Relaxed structures from a DFT study of S on Ir's site at the coherent twin boundary on (111) in Ir (Fm-3m)

They can include metastable forms and reference structures, such as a clean host or a free molecule. Learned potentials proposed many of the starting structures, and made any amorphous part.

A guest at one site (Ir191S), relaxed in r2SCAN:
192
Lattice="8.1569 -4.7094 0 0 9.4187 0 0 0 35.5277" pbc="T T T"
Ir 5.44 -0.001 -0.001
Ir 2.719 4.711 -0.001
Ir 8.155 4.708 -0.001
Ir 5.438 -3.14 2.214
Ir 1.36 -0.783 2.215
Ir 4.078 -0.783 2.215
Ir 6.8 -0.787 2.224
Ir 0.002 1.569 2.215
Ir 2.719 1.57 2.219
Ir 5.436 1.569 2.215
Ir 1.361 3.923 2.215
Ir 4.076 3.923 2.215
Ir 6.794 3.923 2.224
Ir 0 6.279 2.214
Ir 2.719 6.283 2.224
Ir 6.8 -3.921 4.441
Ir 5.434 -1.569 4.441
Ir 8.151 -1.566 4.431
Ir 1.36 0.785 4.441
Ir 4.078 0.785 4.441
Ir 6.795 0.788 4.441
Ir 2.719 3.139 4.441
Ir 5.444 3.143 4.431
Ir 1.358 5.49 4.441
Ir 4.08 5.49 4.441
Ir 0.004 7.85 4.441
Ir 2.719 7.842 4.431
Ir 6.796 -2.353 6.646
Ir 8.155 0 6.646
Ir 6.798 2.356 6.646
Ir 5.44 4.709 6.646
Ir 1.36 7.062 6.646
Ir 4.078 7.062 6.646
Ir 0.016 0.009 6.661
Ir 2.719 -0.009 6.65
Ir 5.422 0.009 6.661
Ir 1.352 2.359 6.65
Ir 4.086 2.359 6.65
Ir 2.719 4.691 6.661
Ir 5.438 -3.14 8.878
Ir 8.132 -3.144 8.878
Ir 4.095 -0.804 8.878
Ir 6.803 -0.788 8.878
S 2.719 1.57 8.878
Ir 5.462 1.565 8.878
Ir 1.351 3.948 8.878
Ir 4.087 3.948 8.878
Ir 6.792 3.921 8.878
Ir 0 6.279 8.878
Ir 2.719 6.285 8.878
Ir 1.343 8.615 8.878
Ir 6.796 -2.353 11.111
Ir 0.016 0.009 11.096
Ir 2.719 -0.009 11.107
Ir 5.422 0.009 11.096
Ir 8.155 0 11.111
Ir 1.352 2.359 11.107
Ir 4.086 2.359 11.107
Ir 6.798 2.356 11.111
Ir 2.719 4.691 11.096
Ir 5.44 4.709 11.111
Ir 1.36 7.062 11.111
Ir 4.078 7.062 11.111
Ir 6.8 -3.921 13.315
Ir 5.434 -1.569 13.315
Ir 8.151 -1.566 13.326
Ir 1.36 0.785 13.316
Ir 4.078 0.785 13.316
Ir 6.795 0.788 13.315
Ir 2.719 3.139 13.316
Ir 5.444 3.143 13.326
Ir 1.358 5.49 13.315
Ir 4.08 5.49 13.315
Ir 0.004 7.85 13.315
Ir 2.719 7.842 13.326
Ir 5.438 -3.14 15.543
Ir 1.36 -0.783 15.542
Ir 4.078 -0.783 15.542
Ir 6.8 -0.787 15.532
Ir 0.002 1.569 15.542
Ir 2.719 1.57 15.538
Ir 5.436 1.569 15.542
Ir 1.361 3.923 15.542
Ir 4.076 3.923 15.542
Ir 6.794 3.923 15.532
Ir 0 6.279 15.543
Ir 2.719 6.283 15.532
Ir 4.078 -2.355 17.761
Ir 6.797 -2.354 17.761
Ir 2.719 0 17.761
Ir 5.44 -0.001 17.758
Ir 1.359 2.355 17.761
Ir 4.078 2.355 17.761
Ir 6.798 2.355 17.761
Ir -0.001 4.71 17.761
Ir 2.719 4.711 17.758
Ir 5.438 4.71 17.761
Ir 8.155 4.708 17.758
Ir 1.359 7.063 17.761
Ir 6.797 -3.924 19.98
Ir 2.719 -1.569 19.98
Ir 5.438 -1.57 19.98
Ir 1.361 0.786 19.981
Ir 4.077 0.786 19.981
Ir 6.797 0.785 19.98
Ir 0 3.139 19.98
Ir 2.719 3.138 19.981
Ir 5.438 3.139 19.98
Ir 1.359 5.494 19.98
Ir 4.079 5.494 19.98
Ir 0 7.849 19.98
Ir 5.438 -3.14 22.205
Ir 1.359 -0.785 22.204
Ir 4.079 -0.785 22.204
Ir 6.797 -0.785 22.202
Ir 0 1.57 22.204
Ir 2.719 1.57 22.205
Ir 5.438 1.57 22.204
Ir 1.36 3.925 22.204
Ir 4.078 3.925 22.204
Ir 6.798 3.925 22.202
Ir 0 6.279 22.205
Ir 2.719 6.279 22.202
Ir 4.078 -2.355 24.413
Ir 6.797 -2.354 24.413
Ir -0.001 0 24.413
Ir 2.719 0 24.412
Ir 5.439 0 24.413
Ir 1.36 2.354 24.412
Ir 4.078 2.354 24.412
Ir 6.797 2.355 24.413
Ir 0 4.709 24.413
Ir 2.719 4.71 24.413
Ir 5.438 4.709 24.413
Ir 1.36 7.064 24.413
Ir 6.797 -3.924 26.642
Ir 2.719 -1.569 26.642
Ir 5.438 -1.57 26.642
Ir 1.36 0.785 26.642
Ir 4.078 0.785 26.642
Ir 6.798 0.785 26.642
Ir 0 3.139 26.642
Ir 2.719 3.139 26.642
Ir 5.438 3.139 26.642
Ir 1.359 5.495 26.642
Ir 4.079 5.495 26.642
Ir 0 7.849 26.642
Ir 4.078 -2.355 28.872
Ir 6.797 -2.354 28.872
Ir -0.001 0 28.872
Ir 2.719 0 28.873
Ir 5.439 0 28.872
Ir 1.36 2.354 28.873
Ir 4.078 2.354 28.873
Ir 6.797 2.355 28.872
Ir 0 4.709 28.872
Ir 2.719 4.71 28.872
Ir 5.438 4.709 28.872
Ir 1.36 7.064 28.872
Ir 5.438 -3.14 31.08
Ir 1.359 -0.785 31.081
Ir 4.079 -0.785 31.081
Ir 6.797 -0.785 31.082
Ir 0 1.57 31.081
Ir 2.719 1.57 31.079
Ir 5.438 1.57 31.081
Ir 1.36 3.925 31.081
Ir 4.078 3.925 31.081
Ir 6.798 3.925 31.082
Ir 0 6.279 31.08
Ir 2.719 6.279 31.082
Ir 6.797 -3.924 33.305
Ir 2.719 -1.569 33.304
Ir 5.438 -1.57 33.305
Ir 1.361 0.786 33.303
Ir 4.077 0.786 33.303
Ir 6.797 0.785 33.305
Ir 0 3.139 33.304
Ir 2.719 3.138 33.303
Ir 5.438 3.139 33.304
Ir 1.359 5.494 33.305
Ir 4.079 5.494 33.305
Ir 0 7.849 33.305
Ir 4.078 -2.355 35.524
Ir 6.797 -2.354 35.524
Ir 2.719 0 35.524
Ir 1.359 2.355 35.524
Ir 4.078 2.355 35.524
Ir 6.798 2.355 35.524
Ir -0.001 4.71 35.524
Ir 5.438 4.71 35.524
Ir 1.359 7.063 35.524

A guest at one site (Ir191S), relaxed in r2SCAN:
192
Lattice="8.1569 -4.7094 0 0 9.4187 0 0 0 35.5277" pbc="T T T"
Ir 5.426 -3.133 2.195
Ir 1.363 -0.787 2.206
Ir 4.076 -0.784 2.217
Ir 6.797 -0.787 2.217
Ir 0 1.574 2.206
Ir 2.731 1.577 2.195
Ir 5.44 1.571 2.217
Ir 1.36 3.922 2.217
Ir 4.08 3.926 2.217
Ir 6.794 3.923 2.206
Ir 0 6.266 2.195
Ir 2.717 6.28 2.217
Ir 6.759 -3.902 4.437
Ir 5.437 -1.567 4.438
Ir 1.398 0.807 4.437
Ir 4.081 0.784 4.438
Ir 6.795 0.783 4.438
Ir 2.72 3.142 4.438
Ir 1.361 5.492 4.438
Ir 4.075 5.494 4.438
Ir 0 7.804 4.437
Ir 2.725 -1.573 4.458
Ir 0 3.146 4.458
Ir 5.432 3.136 4.458
S 0 0 6.091
Ir 5.438 0 6.649
Ir 2.719 4.709 6.649
Ir 4.086 -2.359 6.659
Ir 6.799 -2.337 6.679
Ir 2.733 -0.011 6.679
Ir 6.781 2.348 6.679
Ir 1.357 2.372 6.679
Ir 4.07 2.35 6.659
Ir 0 4.719 6.659
Ir 5.424 4.699 6.679
Ir 1.376 7.057 6.679
Ir 5.459 -3.152 8.881
Ir 1.361 -0.786 8.902
Ir 4.078 -0.785 8.887
Ir 6.798 -0.786 8.887
Ir 0 1.571 8.902
Ir 2.698 1.558 8.881
Ir 5.438 1.571 8.887
Ir 1.359 3.924 8.887
Ir 4.079 3.924 8.887
Ir 6.796 3.924 8.902
Ir 0 6.303 8.881
Ir 2.719 6.28 8.887
Ir 4.079 -2.355 11.114
Ir 6.795 -2.354 11.12
Ir 0 0 11.086
Ir 2.721 0.002 11.12
Ir 5.438 0 11.114
Ir 1.362 2.355 11.12
Ir 4.078 2.354 11.114
Ir 6.798 2.352 11.12
Ir 0 4.71 11.114
Ir 2.719 4.709 11.114
Ir 5.436 4.711 11.12
Ir 1.359 7.062 11.12
Ir 6.799 -3.925 13.323
Ir 2.72 -1.57 13.327
Ir 5.439 -1.571 13.321
Ir 1.358 0.784 13.323
Ir 4.077 0.784 13.321
Ir 6.798 0.787 13.321
Ir 0 3.141 13.327
Ir 2.718 3.138 13.321
Ir 5.437 3.139 13.327
Ir 1.359 5.496 13.321
Ir 4.08 5.494 13.321
Ir 0 7.851 13.323
Ir 5.437 -3.139 15.546
Ir 1.36 -0.785 15.545
Ir 4.079 -0.785 15.546
Ir 6.797 -0.785 15.546
Ir 0 1.57 15.545
Ir 2.72 1.57 15.546
Ir 5.438 1.569 15.546
Ir 1.36 3.925 15.546
Ir 4.078 3.925 15.546
Ir 6.797 3.924 15.545
Ir 0 6.278 15.546
Ir 2.719 6.278 15.546
Ir 4.08 -2.355 17.763
Ir 6.798 -2.355 17.766
Ir 0 0 17.765
Ir 2.718 0 17.766
Ir 5.438 0 17.764
Ir 1.359 2.354 17.766
Ir 4.077 2.354 17.763
Ir 6.798 2.355 17.766
Ir 0 4.711 17.763
Ir 2.719 4.709 17.764
Ir 5.438 4.709 17.766
Ir 1.359 7.064 17.766
Ir 6.797 -3.924 19.984
Ir 2.719 -1.57 19.984
Ir 5.438 -1.569 19.984
Ir 1.36 0.785 19.984
Ir 4.079 0.785 19.984
Ir 6.797 0.784 19.984
Ir 0 3.14 19.984
Ir 2.719 3.14 19.984
Ir 5.438 3.14 19.984
Ir 1.36 5.494 19.984
Ir 4.078 5.494 19.984
Ir 0 7.849 19.984
Ir 5.438 -3.14 22.206
Ir 1.359 -0.785 22.207
Ir 4.079 -0.785 22.207
Ir 6.797 -0.785 22.207
Ir 0 1.57 22.207
Ir 2.719 1.57 22.206
Ir 5.438 1.57 22.207
Ir 1.359 3.925 22.207
Ir 4.078 3.924 22.207
Ir 6.798 3.925 22.207
Ir 0 6.28 22.206
Ir 2.719 6.279 22.207
Ir 4.078 -2.355 24.414
Ir 6.797 -2.354 24.415
Ir 0 0 24.413
Ir 2.719 0 24.415
Ir 5.438 0 24.414
Ir 1.36 2.355 24.415
Ir 4.079 2.355 24.414
Ir 6.797 2.354 24.415
Ir 0 4.709 24.414
Ir 2.719 4.709 24.414
Ir 5.438 4.71 24.415
Ir 1.359 7.064 24.415
Ir 6.797 -3.925 26.642
Ir 2.719 -1.57 26.644
Ir 5.438 -1.57 26.642
Ir 1.359 0.785 26.642
Ir 4.078 0.785 26.642
Ir 6.797 0.785 26.642
Ir 0 3.14 26.644
Ir 2.719 3.14 26.642
Ir 5.438 3.139 26.644
Ir 1.359 5.494 26.642
Ir 4.078 5.494 26.642
Ir 0 7.849 26.642
Ir 4.078 -2.355 28.871
Ir 6.798 -2.355 28.872
Ir 0 0 28.867
Ir 2.719 0 28.872
Ir 5.438 0 28.872
Ir 1.359 2.355 28.872
Ir 4.078 2.355 28.871
Ir 6.797 2.355 28.872
Ir 0 4.709 28.871
Ir 2.719 4.709 28.872
Ir 5.438 4.709 28.872
Ir 1.36 7.064 28.872
Ir 5.438 -3.139 31.079
Ir 1.359 -0.784 31.08
Ir 4.078 -0.784 31.079
Ir 6.797 -0.786 31.079
Ir 0 1.569 31.08
Ir 2.719 1.57 31.079
Ir 5.439 1.57 31.079
Ir 1.359 3.924 31.079
Ir 4.079 3.925 31.079
Ir 6.798 3.925 31.08
Ir 0 6.279 31.079
Ir 2.718 6.28 31.079
Ir 6.797 -3.925 33.301
Ir 2.72 -1.571 33.303
Ir 5.438 -1.57 33.301
Ir 1.359 0.785 33.301
Ir 4.078 0.785 33.301
Ir 6.797 0.785 33.301
Ir 0 3.141 33.303
Ir 2.719 3.139 33.301
Ir 5.437 3.139 33.303
Ir 1.359 5.495 33.301
Ir 4.079 5.494 33.301
Ir 0 7.849 33.301
Ir 4.073 -2.352 35.516
Ir 6.798 -2.355 35.523
Ir 0 0 35.521
Ir 2.718 0 35.523
Ir 5.438 0 35.52
Ir 1.359 2.354 35.523
Ir 4.083 2.358 35.516
Ir 6.798 2.355 35.523
Ir 0 4.704 35.516
Ir 2.719 4.709 35.52
Ir 5.439 4.709 35.523
Ir 1.359 7.065 35.523

A guest at one site (Ir191S), relaxed in r2SCAN:
192
Lattice="8.1569 -4.7094 0 0 9.4187 0 0 0 35.5277" pbc="T T T"
Ir 5.44 -3.137 2.208
Ir 1.359 -0.782 2.192
Ir 4.058 -0.773 2.213
Ir 6.796 -0.788 2.208
Ir 0.002 1.569 2.192
Ir 2.717 1.569 2.192
Ir 5.436 1.572 2.208
Ir 1.359 3.9 2.213
Ir 4.08 3.922 2.208
Ir 6.818 3.936 2.213
Ir 0.003 6.28 2.208
Ir 2.716 6.28 2.208
Ir 6.78 -3.913 4.411
Ir 5.43 -1.565 4.432
Ir 8.138 -1.56 4.411
Ir 4.096 0.796 4.411
Ir 6.797 0.785 4.438
Ir 2.737 3.149 4.411
Ir 5.446 3.144 4.432
Ir 1.359 5.485 4.432
Ir 4.078 5.494 4.438
Ir 0.001 7.828 4.411
Ir 2.718 7.828 4.411
S 1.359 0.785 5.012
Ir 6.793 -2.352 6.632
Ir 4.083 2.357 6.632
Ir 1.359 7.059 6.632
Ir 2.757 -0.022 6.653
Ir 5.441 0.001 6.651
Ir 8.155 0.002 6.651
Ir 1.359 2.399 6.653
Ir 6.797 2.352 6.651
Ir 2.721 4.711 6.651
Ir 5.435 4.71 6.651
Ir 8.119 4.687 6.653
Ir 4.079 7.061 6.651
Ir 1.359 -0.784 8.89
Ir 4.095 -0.794 8.902
Ir 6.8 -0.785 8.88
Ir 0 1.57 8.89
Ir 2.718 1.57 8.89
Ir 5.437 1.568 8.88
Ir 8.156 1.572 8.88
Ir 1.359 3.943 8.902
Ir 4.076 3.924 8.88
Ir 6.781 3.915 8.902
Ir 2.72 6.281 8.88
Ir 5.439 6.277 8.88
Ir 6.798 -2.355 11.111
Ir 2.72 -0.001 11.105
Ir 5.441 0.002 11.117
Ir 8.154 0.001 11.117
Ir 1.359 2.356 11.105
Ir 4.078 2.354 11.111
Ir 6.798 2.352 11.117
Ir 2.722 4.711 11.117
Ir 5.435 4.711 11.117
Ir 8.156 4.709 11.105
Ir 1.359 7.065 11.111
Ir 4.078 7.061 11.117
Ir 6.798 -3.925 13.32
Ir 2.719 -1.569 13.32
Ir 5.439 -1.57 13.321
Ir 1.359 0.785 13.319
Ir 4.078 0.785 13.32
Ir 6.797 0.785 13.32
Ir 0 3.139 13.32
Ir 2.719 3.139 13.32
Ir 5.437 3.139 13.321
Ir 1.359 5.495 13.321
Ir 4.078 5.494 13.32
Ir 0 7.85 13.32
Ir 5.438 -3.139 15.543
Ir 1.359 -0.785 15.542
Ir 4.078 -0.785 15.543
Ir 6.797 -0.785 15.543
Ir 0 1.57 15.542
Ir 2.719 1.57 15.542
Ir 5.438 1.57 15.543
Ir 1.359 3.924 15.543
Ir 4.079 3.924 15.543
Ir 6.798 3.925 15.543
Ir 0 6.279 15.543
Ir 2.718 6.279 15.543
Ir 4.079 -2.355 17.76
Ir 6.798 -2.355 17.763
Ir 0 0 17.762
Ir 2.719 0 17.762
Ir 5.438 0 17.76
Ir 1.359 2.355 17.762
Ir 4.078 2.354 17.763
Ir 6.797 2.355 17.76
Ir 0 4.71 17.76
Ir 2.719 4.71 17.76
Ir 5.438 4.709 17.76
Ir 1.359 7.065 17.763
Ir 6.797 -3.924 19.98
Ir 2.719 -1.57 19.98
Ir 5.438 -1.57 19.981
Ir 1.359 0.785 19.98
Ir 4.079 0.785 19.98
Ir 6.797 0.785 19.98
Ir 0 3.14 19.98
Ir 2.719 3.14 19.98
Ir 5.438 3.14 19.981
Ir 1.359 5.494 19.981
Ir 4.078 5.494 19.98
Ir 0 7.849 19.98
Ir 5.438 -3.14 22.203
Ir 1.359 -0.785 22.203
Ir 4.079 -0.785 22.202
Ir 6.798 -0.785 22.203
Ir 0 1.57 22.203
Ir 2.719 1.57 22.203
Ir 5.438 1.57 22.203
Ir 1.359 3.925 22.202
Ir 4.078 3.924 22.203
Ir 6.797 3.924 22.202
Ir 0 6.279 22.203
Ir 2.719 6.279 22.203
Ir 4.079 -2.355 24.41
Ir 6.796 -2.354 24.41
Ir 0 0 24.41
Ir 2.719 0 24.41
Ir 5.438 0 24.41
Ir 1.359 2.354 24.41
Ir 4.079 2.355 24.41
Ir 6.797 2.355 24.41
Ir 0 4.709 24.41
Ir 2.719 4.709 24.41
Ir 5.438 4.709 24.41
Ir 1.359 7.063 24.41
Ir 6.797 -3.924 26.637
Ir 2.719 -1.57 26.637
Ir 5.437 -1.57 26.641
Ir 1.359 0.785 26.64
Ir 4.079 0.785 26.637
Ir 6.797 0.785 26.637
Ir 0 3.14 26.637
Ir 2.719 3.14 26.637
Ir 5.438 3.14 26.641
Ir 1.359 5.494 26.641
Ir 4.078 5.494 26.637
Ir 0 7.849 26.637
Ir 4.079 -2.355 28.867
Ir 6.797 -2.355 28.866
Ir 0.001 0.001 28.865
Ir 2.718 0.001 28.865
Ir 5.438 0 28.867
Ir 1.359 2.353 28.865
Ir 4.078 2.355 28.866
Ir 6.797 2.354 28.867
Ir 0 4.71 28.867
Ir 2.719 4.71 28.867
Ir 5.438 4.709 28.867
Ir 1.359 7.064 28.866
Ir 5.437 -3.139 31.074
Ir 1.359 -0.785 31.073
Ir 4.079 -0.785 31.074
Ir 6.796 -0.785 31.074
Ir 0 1.57 31.073
Ir 2.719 1.57 31.073
Ir 5.439 1.571 31.074
Ir 1.359 3.925 31.074
Ir 4.079 3.925 31.074
Ir 6.797 3.924 31.074
Ir 0 6.278 31.074
Ir 2.719 6.278 31.074
Ir 6.798 -3.925 33.291
Ir 2.719 -1.569 33.291
Ir 5.442 -1.572 33.306
Ir 1.359 0.785 33.298
Ir 4.078 0.785 33.291
Ir 6.797 0.785 33.297
Ir 0.001 3.139 33.291
Ir 2.718 3.139 33.291
Ir 5.434 3.137 33.306
Ir 1.359 5.499 33.306
Ir 4.078 5.494 33.297
Ir 0 7.85 33.291
Ir 6.792 -2.351 35.508
Ir 0.001 0.001 35.514
Ir 2.718 0.001 35.514
Ir 5.435 0.004 35.517
Ir 8.155 -0.004 35.517
Ir 1.359 2.353 35.514
Ir 4.084 2.358 35.508
Ir 6.802 2.355 35.517
Ir 2.721 4.705 35.517
Ir 5.441 4.713 35.517
Ir 1.359 7.057 35.508
Ir 4.074 7.064 35.517

A guest at one site (Ir191S), relaxed in r2SCAN:
192
Lattice="8.1569 -4.7094 0 0 9.4187 0 0 0 35.5277" pbc="T T T"
Ir 5.443 -0.003 0.014
Ir 2.719 4.715 0.014
Ir 8.152 4.706 0.014
S 2.719 1.57 1.648
Ir 8.139 -3.151 2.244
Ir 5.438 -3.14 2.219
Ir 4.097 -0.794 2.244
Ir 6.806 -0.79 2.224
Ir 5.455 1.558 2.244
Ir 1.361 3.945 2.244
Ir 4.077 3.945 2.244
Ir 6.789 3.92 2.224
Ir 0 6.279 2.219
Ir 2.719 6.289 2.224
Ir 1.341 8.624 2.244
Ir 6.799 -3.926 4.448
Ir 5.438 -1.567 4.448
Ir 2.719 -1.545 4.442
Ir 6.795 0.783 4.448
Ir 0.021 3.127 4.442
Ir 5.417 3.127 4.442
Ir 1.362 5.493 4.448
Ir 4.076 5.493 4.448
Ir -0.001 7.852 4.448
Ir 1.359 0.785 4.466
Ir 4.078 0.785 4.466
Ir 2.719 3.14 4.466
Ir 4.08 -2.351 6.655
Ir 6.8 -2.358 6.655
Ir 2.719 0.002 6.659
Ir 5.446 -0.005 6.666
Ir 1.362 2.354 6.659
Ir 4.076 2.354 6.659
Ir 6.795 2.351 6.655
Ir 0.004 4.709 6.655
Ir 2.719 4.719 6.666
Ir 5.434 4.709 6.655
Ir 8.149 4.705 6.666
Ir 1.358 7.068 6.655
Ir 5.438 -3.14 8.886
Ir 1.36 -0.784 8.891
Ir 4.078 -0.784 8.891
Ir 6.793 -0.782 8.876
Ir 0.001 1.57 8.891
Ir 2.719 1.57 8.883
Ir 5.437 1.57 8.891
Ir 1.36 3.924 8.891
Ir 4.078 3.924 8.891
Ir 6.802 3.927 8.876
Ir 0 6.279 8.886
Ir 2.719 6.274 8.876
Ir 6.796 -2.353 11.113
Ir 0 0 11.116
Ir 2.719 0 11.116
Ir 5.438 0 11.116
Ir 8.155 0 11.113
Ir 1.359 2.355 11.116
Ir 4.078 2.355 11.116
Ir 6.798 2.356 11.113
Ir 2.719 4.709 11.116
Ir 5.44 4.709 11.113
Ir 1.361 7.062 11.113
Ir 4.077 7.062 11.113
Ir 6.797 -3.925 13.322
Ir 2.719 -1.57 13.321
Ir 5.438 -1.57 13.322
Ir 1.359 0.785 13.323
Ir 4.079 0.785 13.323
Ir 6.798 0.785 13.322
Ir 0 3.14 13.321
Ir 2.719 3.14 13.323
Ir 5.438 3.14 13.321
Ir 1.36 5.495 13.322
Ir 4.078 5.495 13.322
Ir 0 7.849 13.322
Ir 5.438 -3.14 15.546
Ir 1.36 -0.785 15.545
Ir 4.078 -0.785 15.545
Ir 6.797 -0.785 15.543
Ir 0 1.57 15.545
Ir 2.719 1.57 15.543
Ir 5.438 1.57 15.545
Ir 1.359 3.924 15.545
Ir 4.079 3.924 15.545
Ir 6.798 3.925 15.543
Ir 0 6.279 15.546
Ir 2.719 6.279 15.543
Ir 4.078 -2.354 17.763
Ir 6.798 -2.355 17.763
Ir 0 0 17.764
Ir 2.719 0 17.764
Ir 5.438 0 17.764
Ir 1.36 2.354 17.764
Ir 4.078 2.354 17.764
Ir 6.797 2.355 17.763
Ir 0 4.709 17.763
Ir 2.719 4.71 17.764
Ir 5.438 4.709 17.763
Ir 1.36 7.064 17.763
Ir 6.798 -3.925 19.983
Ir 2.719 -1.57 19.981
Ir 5.438 -1.57 19.983
Ir 1.359 0.785 19.982
Ir 4.079 0.785 19.982
Ir 6.797 0.785 19.983
Ir 0 3.14 19.981
Ir 2.719 3.14 19.982
Ir 5.438 3.14 19.981
Ir 1.36 5.494 19.983
Ir 4.078 5.494 19.983
Ir 0 7.849 19.983
Ir 5.438 -3.14 22.204
Ir 1.359 -0.785 22.205
Ir 4.078 -0.785 22.205
Ir 6.798 -0.785 22.204
Ir 0 1.57 22.205
Ir 2.719 1.57 22.205
Ir 5.438 1.57 22.205
Ir 1.36 3.925 22.205
Ir 4.078 3.925 22.205
Ir 6.797 3.924 22.204
Ir 0 6.279 22.204
Ir 2.719 6.28 22.204
Ir 4.078 -2.355 24.412
Ir 6.797 -2.354 24.412
Ir 0 0 24.413
Ir 2.719 0 24.411
Ir 5.438 0 24.413
Ir 1.36 2.355 24.411
Ir 4.078 2.355 24.411
Ir 6.798 2.355 24.412
Ir -0.001 4.709 24.412
Ir 2.719 4.709 24.413
Ir 5.438 4.709 24.412
Ir 1.36 7.064 24.412
Ir 6.798 -3.925 26.64
Ir 2.719 -1.57 26.639
Ir 5.438 -1.569 26.64
Ir 1.361 0.786 26.642
Ir 4.077 0.786 26.642
Ir 6.797 0.784 26.64
Ir 0 3.14 26.639
Ir 2.719 3.138 26.642
Ir 5.438 3.14 26.639
Ir 1.36 5.494 26.64
Ir 4.078 5.494 26.64
Ir 0 7.85 26.64
Ir 4.079 -2.354 28.868
Ir 6.798 -2.356 28.868
Ir -0.001 0 28.869
Ir 2.719 0 28.868
Ir 5.439 0 28.869
Ir 1.359 2.355 28.868
Ir 4.079 2.355 28.868
Ir 6.797 2.354 28.868
Ir 0.001 4.709 28.868
Ir 2.719 4.71 28.869
Ir 5.437 4.709 28.868
Ir 1.359 7.065 28.868
Ir 5.438 -3.14 31.076
Ir 1.36 -0.784 31.079
Ir 4.078 -0.784 31.079
Ir 6.792 -0.782 31.07
Ir 0.001 1.57 31.079
Ir 2.719 1.57 31.076
Ir 5.437 1.57 31.079
Ir 1.36 3.923 31.079
Ir 4.078 3.923 31.079
Ir 6.803 3.928 31.07
Ir 0 6.279 31.076
Ir 2.719 6.273 31.07
Ir 6.799 -3.923 33.304
Ir 5.436 -1.569 33.304
Ir 8.145 -1.563 33.28
Ir 1.356 0.783 33.291
Ir 4.082 0.783 33.291
Ir 6.796 0.787 33.304
Ir 2.719 3.144 33.291
Ir 5.45 3.147 33.28
Ir 1.359 5.492 33.304
Ir 4.079 5.492 33.304
Ir 0.002 7.85 33.304
Ir 2.719 7.835 33.28
Ir 6.795 -2.355 35.521
Ir 2.719 -0.043 35.52
Ir 8.156 0.002 35.521
Ir 1.322 2.376 35.52
Ir 4.116 2.376 35.52
Ir 6.8 2.355 35.521
Ir 5.439 4.711 35.521
Ir 1.359 7.062 35.521
Ir 4.079 7.062 35.521
